Relaxed point defects in MgSiAsP (I212121)

Each is one defect in a periodic cell, named by the atoms that it adds and removes. Nearby atoms may have rearranged, and its site needn't be the most stable one. Unless it was free, the lattice is the bulk crystal's, which may come from another functional.

One Si vacancy (As16Mg16P16Si15), relaxed in r2SCAN:
63
Lattice="0 11.7076 0 0 -5.8538 10.436 11.5612 11.7076 -10.436" pbc="T T T"
As 9.891 14.694 -7.818
As 9.855 20.464 -7.814
Si 8.657 13.196 -6.47
Si 8.633 18.995 -6.438
P 10.132 11.897 -5.369
P 7.217 8.523 -5.186
P 10.093 17.789 -5.153
P 7.352 14.423 -5.059
Mg 8.669 10.277 -4.006
Si 5.787 7.322 -3.93
Si 5.807 13.211 -3.895
As 11.362 13.296 -3.945
Si 11.541 19.01 -3.919
Mg 8.857 16.068 -3.686
As 7.039 5.869 -2.558
As 4.552 8.818 -2.599
As 10.281 8.798 -2.597
As 7.103 11.789 -2.554
As 4.501 14.648 -2.575
Si 5.803 10.292 -1.255
Si 11.536 10.279 -1.272
Mg 2.793 13.124 -1.27
Si 11.169 15.982 -1.275
Si 5.745 4.426 -1.245
Mg 2.824 7.401 -1.223
Mg 8.796 13.358 -1.221
Mg 8.662 7.354 -1.143
P 1.433 3.223 -0.019
P 4.288 5.636 -0.012
P 1.32 9.087 -0.043
P 7.212 9.091 0.03
P 4.305 11.461 -0.027
P 10.121 11.516 -0.011
P 7.233 14.957 0
P 10.079 5.671 0.154
Mg 5.742 7.352 1.223
Si 2.843 10.241 1.216
Mg 5.769 13.189 1.183
Mg 0.003 1.528 1.277
Si 2.876 4.411 1.263
Si 8.615 4.462 1.34
Mg 0.017 7.346 1.264
Si 8.65 10.315 1.267
As 1.654 0.016 2.59
As 4.151 2.953 2.603
As 1.648 5.865 2.643
As 4.121 8.813 2.629
As 7.366 11.728 2.621
As 7.327 5.895 2.682
Mg 0.033 -1.525 3.905
Si 2.921 1.451 3.942
Mg -0.001 4.406 4.006
Si 2.9 7.33 3.989
Mg 5.733 4.397 4.073
Mg 5.826 10.221 4.066
P 4.35 0.26 5.239
P 1.456 2.652 5.18
P 1.426 8.504 5.241
P 4.331 6.152 5.299
Mg 2.865 -1.453 6.436
Mg 2.823 4.408 6.502
As 1.212 0.041 7.805
As 1.066 5.748 7.888
